Relaxed surfaces of HfZr2Si (P42/n)

Miller indices refer to the conventional cell with roughly a = 11.0 Å, c = 5.4 Å. A slab's termination, or an adsorbate's site, needn't be the most stable one. Unless it was free, the lattice is the bulk crystal's, which may come from another functional.

A (001) slab with Hf8Zr12 beyond the crystal's formula (Hf40Si32Zr76), relaxed in r2SCAN:
148
Lattice="15.4713 0 0 0 15.4713 0 0 0 28.3263" pbc="T T F"
Zr 12.709 1.175 7.825
Zr 10.498 14.296 7.825
Hf 7.52 0.689 8.706
Hf 0.215 14.782 8.706
Hf 3.074 3.642 8.85
Zr 9.187 3.618 8.796
Hf 12.542 4.07 8.819
Zr 6.433 4.153 8.842
Hf 8.123 6.876 8.754
Hf 15.084 8.596 8.754
Zr 1.302 11.318 8.842
Hf 10.665 11.402 8.819
Hf 4.662 11.829 8.85
Zr 14.02 11.854 8.796
Zr 15.338 2.44 9.066
Zr 7.869 13.031 9.066
Zr 0.1 5.334 9.156
Zr 7.635 10.137 9.156
Si 5.09 1.849 9.701
Si 2.645 13.622 9.701
Si 10.441 5.831 9.807
Si 12.766 9.641 9.807
Zr 5.242 6.827 9.937
Zr 2.493 8.645 9.937
Zr 10.35 0.898 9.964
Zr 12.857 14.573 9.964
Si 2.642 5.917 10.222
Si 5.093 9.555 10.222
Zr 2.516 0.895 10.27
Zr 12.961 6.866 10.291
Zr 10.246 8.605 10.291
Zr 5.219 14.576 10.27
Si 12.903 1.916 10.389
Si 10.304 13.555 10.389
Zr 7.526 2.333 11.189
Zr 0.209 13.138 11.189
Hf 4.686 4.123 11.306
Zr 7.996 5.356 11.264
Zr 15.211 10.116 11.264
Hf 3.049 11.348 11.306
Hf 10.86 3.597 11.369
Hf 12.347 11.875 11.369
Hf 15.188 0.745 11.465
Zr 1.552 3.689 11.475
Hf 0.287 7.005 11.461
Hf 7.448 8.467 11.461
Zr 6.184 11.783 11.475
Hf 8.019 14.726 11.465
Zr 13.99 4.097 11.604
Zr 9.217 11.374 11.604
Zr 4.702 1.279 12.622
Si 9.684 1.269 12.609
Si 5.796 6.457 12.59
Si 1.94 9.014 12.59
Zr 3.033 14.192 12.622
Si 13.523 14.202 12.609
Zr 10.783 6.44 12.667
Zr 12.424 9.031 12.667
Si 1.924 1.268 13.007
Zr 12.45 1.29 12.984
Zr 3.028 6.446 12.951
Si 13.562 6.503 13.047
Zr 4.708 9.025 12.951
Si 9.645 8.969 13.047
Si 5.811 14.203 13.007
Zr 10.757 14.182 12.984
Zr 9.22 3.666 13.958
Zr 6.249 4.079 13.953
Zr 1.487 11.392 13.953
Zr 13.987 11.806 13.958
Hf 7.436 0.827 14.093
Hf 8.021 6.905 14.139
Hf 15.186 8.566 14.139
Hf 0.3 14.645 14.093
Hf 3.038 3.583 14.187
Hf 12.43 4.168 14.234
Hf 10.777 11.303 14.234
Hf 4.698 11.889 14.187
Zr 15.269 2.384 14.368
Zr 0.211 5.355 14.373
Zr 7.524 10.117 14.373
Zr 7.938 13.088 14.368
Zr 10.314 0.846 15.342
Si 5.101 1.958 15.28
Si 10.335 5.792 15.319
Si 12.872 9.679 15.319
Si 2.635 13.513 15.28
Zr 12.893 14.625 15.342
Zr 5.157 6.896 15.375
Zr 2.579 8.576 15.375
Zr 2.572 0.82 15.66
Si 12.872 1.919 15.717
Si 2.589 5.808 15.736
Zr 12.882 6.901 15.704
Zr 10.325 8.57 15.704
Si 5.147 9.664 15.736
Si 10.335 13.552 15.717
Zr 5.164 14.651 15.66
Zr 7.506 2.387 16.722
Zr 0.23 13.085 16.722
Hf 10.859 3.585 16.861
Hf 4.599 4.155 16.866
Zr 7.915 5.42 16.851
Zr 15.292 10.052 16.851
Hf 3.137 11.316 16.866
Hf 12.348 11.887 16.861
Hf 15.2 0.743 16.957
Hf 0.256 6.917 17.021
Hf 7.48 8.554 17.021
Hf 8.007 14.728 16.957
Zr 1.488 3.607 17.062
Zr 13.937 4.077 17.137
Zr 9.27 11.394 17.137
Zr 6.248 11.864 17.062
Si 9.688 1.3 17.937
Si 13.519 14.172 17.937
Zr 4.737 1.358 18.035
Zr 2.999 14.114 18.035
Zr 10.708 6.384 18.056
Si 5.687 6.51 18.104
Si 2.049 8.961 18.104
Zr 12.499 9.087 18.056
Zr 12.501 1.253 18.362
Zr 2.959 6.361 18.389
Zr 4.777 9.11 18.389
Zr 10.706 14.218 18.362
Si 1.963 1.162 18.519
Si 5.773 14.309 18.519
Si 13.453 6.513 18.625
Si 9.754 8.958 18.625
Zr 6.27 3.968 19.171
Zr 1.466 11.503 19.171
Zr 9.163 3.734 19.26
Zr 14.044 11.737 19.26
Hf 7.534 0.938 19.507
Zr 15.221 2.417 19.53
Zr 0.285 5.17 19.484
Hf 7.961 6.941 19.477
Hf 15.246 8.53 19.477
Zr 7.451 10.301 19.484
Zr 7.986 13.054 19.53
Hf 0.202 14.533 19.507
Hf 3.008 3.48 19.573
Hf 12.293 4.083 19.62
Hf 10.914 11.388 19.62
Hf 4.728 11.991 19.573
Zr 10.428 1.106 20.501
Zr 12.779 14.366 20.501

A (001) slab with Hf6Zr2 beyond the crystal's formula (Hf22Si16Zr34), relaxed in r2SCAN:
72
Lattice="10.9399 0 0 0 10.9399 0 0 0 26.2347" pbc="T T F"
Hf 0.338 6.332 7.734
Hf 5.161 10.108 7.748
Hf 10.133 0.444 7.831
Hf 6.257 5.027 7.823
Zr 3.51 7.081 7.834
Zr 1.956 9.333 7.831
Zr 9.279 3.725 8.128
Hf 7.164 1.747 8.174
Si 6.051 7.709 8.72
Si 10.362 8.71 8.729
Zr 3.051 1.133 8.919
Zr 2.422 4.334 8.912
Si 0.557 2.334 9.177
Si 4.919 3.122 9.167
Zr 8.542 6.626 9.241
Zr 7.865 9.8 9.245
Zr 1.499 7.315 10.236
Zr 3.976 9.099 10.232
Hf 4.735 5.825 10.289
Hf 0.734 10.589 10.296
Hf 5.77 0.708 10.429
Hf 10.639 4.764 10.411
Zr 9.157 1.534 10.477
Zr 7.258 3.942 10.458
Si 3.182 0.472 11.558
Si 2.285 4.996 11.553
Zr 6.711 7.884 11.605
Zr 9.705 8.525 11.612
Zr 1.224 2.428 11.908
Zr 4.243 3.043 11.901
Si 8.702 5.939 11.981
Si 7.714 10.467 11.99
Zr 3.641 7.007 12.913
Zr 1.828 9.4 12.92
Hf 6.263 5.079 13.141
Hf 0.389 6.258 13.088
Hf 5.084 10.147 13.087
Hf 10.152 0.384 13.152
Zr 7.01 1.828 13.317
Zr 9.404 3.64 13.319
Si 5.941 7.709 14.243
Zr 3.042 1.222 14.328
Zr 2.426 4.241 14.33
Si 10.469 8.697 14.255
Zr 8.526 6.705 14.624
Zr 7.885 9.699 14.627
Si 0.474 2.283 14.685
Si 4.997 3.18 14.674
Hf 4.761 5.766 15.802
Zr 1.526 7.255 15.774
Zr 3.934 9.154 15.758
Hf 0.705 10.636 15.825
Hf 5.82 0.731 15.939
Hf 10.585 4.733 15.944
Zr 9.094 1.495 16.002
Zr 7.31 3.972 15.998
Zr 6.608 7.861 16.989
Zr 9.782 8.538 16.995
Si 3.134 0.555 17.059
Si 2.347 4.916 17.065
Zr 1.134 2.421 17.324
Zr 4.336 3.049 17.313
Si 8.7 6.047 17.51
Si 7.699 10.358 17.509
Hf 3.722 7.158 18.059
Zr 1.744 9.274 18.107
Zr 7.074 1.954 18.402
Zr 9.327 3.509 18.4
Hf 0.443 6.254 18.411
Hf 5.026 10.131 18.404
Hf 10.077 0.334 18.502
Hf 6.301 5.158 18.484

A (001) slab with Hf8 beyond the crystal's formula (Hf24Si16Zr32), relaxed in r2SCAN:
72
Lattice="10.9399 0 0 0 10.9399 0 0 0 26.2347" pbc="T T F"
Hf 0.376 6.34 7.736
Hf 5.144 10.097 7.747
Hf 10.131 0.449 7.83
Hf 6.226 5.036 7.83
Zr 1.954 9.352 7.842
Hf 3.515 7.063 7.898
Zr 9.274 3.726 8.118
Hf 7.168 1.74 8.17
Si 6.051 7.703 8.718
Si 10.359 8.712 8.728
Zr 3.046 1.139 8.92
Zr 2.437 4.331 8.908
Si 0.552 2.343 9.172
Si 4.925 3.113 9.173
Zr 8.544 6.627 9.238
Zr 7.862 9.8 9.244
Zr 1.503 7.32 10.238
Zr 3.974 9.101 10.232
Hf 4.739 5.817 10.304
Hf 0.728 10.598 10.296
Hf 5.77 0.708 10.427
Hf 10.64 4.766 10.402
Zr 9.156 1.537 10.476
Zr 7.261 3.943 10.454
Si 3.181 0.474 11.559
Si 2.284 4.994 11.553
Zr 6.714 7.884 11.607
Zr 9.703 8.526 11.614
Zr 1.222 2.429 11.906
Zr 4.244 3.041 11.905
Si 8.705 5.938 11.978
Si 7.714 10.469 11.988
Zr 3.639 7.006 12.913
Zr 1.825 9.4 12.917
Hf 6.267 5.078 13.145
Hf 0.389 6.261 13.084
Hf 5.083 10.146 13.085
Hf 10.152 0.384 13.154
Zr 7.01 1.825 13.32
Zr 9.404 3.64 13.32
Si 5.94 7.707 14.245
Zr 3.04 1.22 14.33
Zr 2.427 4.242 14.328
Si 10.471 8.698 14.258
Zr 8.526 6.707 14.622
Zr 7.884 9.696 14.625
Si 0.476 2.281 14.682
Si 4.995 3.178 14.674
Hf 4.762 5.765 15.805
Zr 1.527 7.257 15.779
Zr 3.932 9.151 15.759
Hf 0.704 10.635 15.833
Hf 5.813 0.725 15.939
Hf 10.593 4.736 15.929
Zr 9.09 1.499 15.999
Zr 7.309 3.97 15.998
Zr 6.61 7.858 16.989
Zr 9.783 8.54 16.997
Si 3.126 0.549 17.063
Si 2.357 4.921 17.061
Zr 1.138 2.433 17.326
Zr 4.33 3.043 17.314
Si 8.706 6.047 17.513
Si 7.698 10.355 17.509
Hf 3.73 7.164 18.064
Zr 1.743 9.269 18.117
Hf 9.346 3.512 18.336
Zr 7.056 1.952 18.391
Hf 0.434 6.223 18.404
Hf 5.021 10.128 18.404
Hf 10.071 0.373 18.499
Hf 6.313 5.14 18.485

A (001) slab with Hf11Si beyond the crystal's formula (Hf26Si16Zr30), relaxed in r2SCAN:
72
Lattice="10.9399 0 0 0 10.9399 0 0 0 26.2347" pbc="T T F"
Hf 0.395 6.353 7.733
Hf 5.106 10.09 7.748
Hf 10.16 0.44 7.835
Hf 6.228 5.031 7.827
Hf 3.515 7.051 7.909
Hf 1.953 9.362 7.907
Zr 9.268 3.733 8.113
Hf 7.172 1.737 8.161
Si 6.053 7.702 8.717
Si 10.361 8.717 8.725
Zr 3.033 1.142 8.917
Zr 2.442 4.324 8.91
Si 0.547 2.352 9.177
Si 4.929 3.104 9.167
Zr 8.546 6.627 9.236
Zr 7.861 9.798 9.239
Zr 1.504 7.318 10.241
Zr 3.971 9.097 10.237
Hf 4.746 5.809 10.305
Hf 0.724 10.605 10.311
Hf 5.769 0.706 10.42
Hf 10.639 4.766 10.401
Zr 9.153 1.537 10.472
Zr 7.263 3.939 10.451
Si 3.182 0.476 11.559
Si 2.285 4.992 11.554
Zr 6.715 7.883 11.61
Zr 9.7 8.526 11.615
Zr 1.221 2.431 11.909
Zr 4.245 3.04 11.902
Si 8.705 5.937 11.976
Si 7.711 10.47 11.984
Zr 3.642 7.007 12.911
Zr 1.827 9.4 12.918
Hf 6.267 5.078 13.145
Hf 0.39 6.262 13.083
Hf 5.082 10.144 13.082
Hf 10.148 0.385 13.157
Zr 7.01 1.826 13.32
Zr 9.404 3.642 13.32
Si 5.939 7.706 14.249
Zr 3.039 1.22 14.328
Zr 2.429 4.244 14.33
Si 10.471 8.7 14.259
Zr 8.526 6.709 14.62
Zr 7.883 9.694 14.623
Si 0.477 2.283 14.683
Si 4.993 3.18 14.672
Hf 4.763 5.765 15.812
Zr 1.529 7.259 15.781
Zr 3.932 9.149 15.763
Hf 0.703 10.636 15.835
Hf 5.804 0.721 15.924
Hf 10.601 4.743 15.928
Zr 9.092 1.5 15.996
Zr 7.312 3.967 15.993
Zr 6.61 7.858 16.994
Zr 9.781 8.543 16.999
Si 3.116 0.543 17.059
Si 2.364 4.926 17.065
Zr 1.143 2.439 17.326
Zr 4.326 3.03 17.315
Si 8.707 6.049 17.513
Si 7.692 10.357 17.513
Hf 3.732 7.167 18.072
Zr 1.736 9.263 18.121
Hf 7.045 1.952 18.326
Hf 9.357 3.513 18.325
Hf 0.438 6.225 18.406
Hf 5.029 10.157 18.399
Hf 10.056 0.392 18.503
Hf 6.32 5.102 18.484

A (001) slab with Hf14Si2 beyond the crystal's formula (Hf28Si16Zr28), relaxed in r2SCAN:
72
Lattice="10.9399 0 0 0 10.9399 0 0 0 26.2347" pbc="T T F"
Hf 0.371 6.33 7.743
Hf 5.099 10.08 7.743
Hf 10.151 0.454 7.832
Hf 6.259 5.016 7.832
Hf 3.515 7.049 7.906
Hf 1.955 9.361 7.906
Hf 7.164 1.731 8.168
Hf 9.246 3.739 8.168
Si 6.052 7.695 8.717
Si 10.358 8.715 8.717
Zr 3.028 1.143 8.915
Zr 2.442 4.327 8.915
Si 0.542 2.367 9.167
Si 4.928 3.103 9.167
Zr 8.551 6.617 9.235
Zr 7.859 9.793 9.235
Zr 1.501 7.317 10.238
Zr 3.969 9.093 10.238
Hf 4.75 5.805 10.304
Hf 0.72 10.604 10.304
Hf 5.76 0.698 10.419
Hf 10.649 4.772 10.419
Zr 9.151 1.536 10.462
Zr 7.259 3.934 10.462
Si 3.178 0.473 11.559
Si 2.292 4.997 11.559
Zr 6.711 7.884 11.612
Zr 9.698 8.526 11.612
Zr 1.224 2.432 11.904
Zr 4.245 3.038 11.904
Si 8.702 5.941 11.982
Si 7.708 10.469 11.982
Zr 3.646 7.008 12.916
Zr 1.824 9.401 12.916
Hf 10.144 0.392 13.149
Hf 6.266 5.078 13.149
Hf 0.392 6.266 13.086
Hf 5.078 10.144 13.086
Zr 7.008 1.824 13.319
Zr 9.401 3.646 13.319
Zr 3.038 1.224 14.331
Zr 2.432 4.245 14.331
Si 5.941 7.708 14.253
Si 10.469 8.702 14.253
Zr 8.526 6.711 14.623
Zr 7.884 9.698 14.623
Si 0.473 2.292 14.676
Si 4.997 3.178 14.676
Hf 4.772 5.76 15.815
Zr 1.536 7.259 15.772
Zr 3.934 9.151 15.772
Hf 0.698 10.649 15.815
Hf 5.805 0.72 15.931
Hf 10.604 4.75 15.931
Zr 9.093 1.501 15.997
Zr 7.317 3.969 15.997
Zr 6.617 7.859 17
Zr 9.793 8.551 17
Si 3.103 0.542 17.068
Si 2.367 4.928 17.068
Zr 1.143 2.442 17.32
Zr 4.327 3.028 17.32
Si 8.715 6.052 17.517
Si 7.695 10.358 17.517
Hf 3.739 7.164 18.067
Hf 1.731 9.246 18.067
Hf 7.049 1.955 18.329
Hf 9.361 3.515 18.329
Hf 0.454 6.259 18.402
Hf 5.016 10.151 18.402
Hf 10.08 0.371 18.491
Hf 6.33 5.099 18.491

A (001) slab with Hf6Zr18 beyond the crystal's formula (Hf32Si26Zr70), relaxed in r2SCAN:
128
Lattice="10.9399 0 0 0 21.8798 0 0 0 26.2039" pbc="T T F"
Zr 5.951 2.269 7.472
Zr 5.827 13.236 7.469
Zr 10.569 14.134 7.474
Zr 8.522 12.201 7.612
Zr 7.874 15.17 7.62
Zr 8.618 1.178 7.692
Zr 7.912 4.241 7.672
Si 10.44 3.199 7.927
Hf 6.32 10.592 8.947
Hf 10.083 5.758 8.979
Zr 7.092 7.325 9.031
Zr 9.304 9.056 9.025
Hf 10.085 16.761 8.958
Zr 7.101 18.309 9.047
Zr 9.32 20.032 9.039
Hf 6.352 21.52 8.952
Hf 0.359 0.792 9.077
Hf 5.125 4.735 9.069
Hf 0.35 11.642 9.051
Hf 5.111 15.718 9.067
Zr 1.763 3.823 9.325
Zr 3.751 12.552 9.348
Zr 3.819 1.61 9.397
Zr 1.715 14.807 9.356
Si 7.727 4.967 10.25
Si 8.672 11.432 10.209
Si 7.73 15.922 10.219
Si 8.688 0.497 10.256
Zr 1.126 7.875 10.257
Zr 4.312 8.513 10.267
Zr 1.156 18.826 10.287
Zr 4.325 19.467 10.284
Zr 6.68 2.415 10.482
Si 3.151 6.01 10.493
Si 2.3 10.386 10.514
Zr 6.65 13.364 10.458
Zr 9.752 13.991 10.461
Si 3.164 16.962 10.548
Si 2.295 21.333 10.535
Zr 9.739 3.044 10.588
Zr 9.11 6.996 11.536
Zr 7.287 9.405 11.538
Zr 9.126 17.935 11.555
Zr 7.303 20.341 11.576
Hf 0.728 5.131 11.743
Hf 5.834 6.238 11.69
Hf 10.561 10.179 11.663
Hf 5.843 17.174 11.687
Hf 10.596 21.122 11.684
Hf 4.744 0.327 11.781
Zr 1.524 1.817 11.777
Zr 3.933 3.678 11.793
Hf 4.721 11.271 11.757
Zr 1.526 12.738 11.793
Zr 3.93 14.604 11.8
Hf 0.745 16.074 11.775
Si 0.451 7.739 12.882
Si 5.002 8.665 12.901
Si 0.463 18.687 12.92
Si 5.018 19.606 12.92
Zr 8.519 1.241 13.01
Zr 7.903 4.232 13.014
Zr 8.503 12.194 12.976
Zr 7.896 15.149 12.976
Zr 3.037 6.708 13.19
Zr 2.421 9.699 13.194
Zr 3.044 17.67 13.228
Zr 2.437 20.625 13.228
Si 5.938 2.275 13.303
Si 10.489 3.201 13.322
Si 5.922 13.214 13.284
Si 10.477 14.132 13.284
Zr 7.007 7.262 14.411
Zr 9.415 9.123 14.427
Hf 6.195 10.612 14.423
Hf 10.195 16.746 14.429
Zr 7.01 18.215 14.404
Zr 9.414 20.082 14.411
Hf 6.219 21.549 14.447
Hf 0.379 0.761 14.541
Hf 5.106 4.702 14.514
Hf 10.212 5.809 14.461
Hf 0.344 11.697 14.52
Hf 5.097 15.646 14.517
Zr 3.637 12.478 14.628
Zr 1.814 14.884 14.649
Zr 3.653 1.535 14.666
Zr 1.83 3.944 14.668
Zr 1.201 7.895 15.616
Si 8.64 0.554 15.69
Si 7.789 4.93 15.711
Zr 4.26 8.525 15.722
Si 8.645 11.486 15.669
Si 7.776 15.857 15.655
Zr 1.188 18.829 15.743
Zr 4.29 19.455 15.746
Zr 6.627 2.426 15.937
Zr 9.813 3.065 15.947
Si 2.252 10.443 15.948
Zr 6.615 13.353 15.92
Zr 9.784 13.994 15.917
Si 3.213 5.973 15.954
Si 3.21 16.897 15.985
Si 2.268 21.387 15.995
Zr 7.121 9.33 16.806
Zr 9.225 18.013 16.848
Zr 9.176 7.117 16.879
Zr 7.189 20.267 16.856
Hf 5.815 6.205 17.135
Hf 10.581 10.148 17.127
Hf 5.829 17.102 17.137
Zr 1.636 1.884 17.179
Zr 3.848 3.614 17.173
Hf 0.856 5.182 17.225
Zr 1.62 12.788 17.165
Zr 3.839 14.51 17.156
Hf 0.855 16.059 17.246
Hf 10.59 21.178 17.153
Hf 4.62 0.348 17.257
Hf 4.588 11.3 17.252
Si 0.499 7.741 18.277
Zr 3.028 6.699 18.532
Zr 2.322 9.762 18.512
Zr 3.066 17.649 18.584
Zr 2.417 20.619 18.592
Zr 4.989 8.671 18.732
Zr 0.371 18.686 18.73
Zr 5.113 19.584 18.735
